Relaxed structures: P4/nmm LaSF(001) on Fd-3m Ge(100)

1 cell of LaSF(001) on 1 of Ge(100), with [010] along [011]; the film is strained by −0.9% and −0.9% in the plane and +1.1% along its normal. The learned potential PET-MAD placed the film on the substrate, for up to three pairs of terminations. DFT then relaxed up to 6 Å on each side of the interface, with the rest of the substrate held and the rest of the film rigid, and the same atoms of each slab alone.

The strained slab of P4/nmm LaSF(001) alone (6 F, 6 La and 6 S atoms), relaxed in r2SCAN+rVV10:
18
Lattice="4.0008 0 0 0 4.0008 0 0 0 33.6" pbc="T T F"
S 1.444 2.631 7.263
La 3.444 0.63 8.182
F 1.444 0.63 9.79
F 3.444 2.631 9.791
La 1.444 2.631 11.398
S 3.444 0.631 12.243
S 1.443 2.631 14.351
La 3.444 0.631 15.194
F 1.443 0.63 16.799
F 3.444 2.632 16.802
La 1.443 2.631 18.408
S 3.444 0.631 19.25
S 1.443 2.631 21.359
La 3.442 0.628 22.2
F 1.446 0.628 23.818
F 3.446 2.63 23.82
La 1.442 2.63 25.45
S 3.441 0.635 26.364
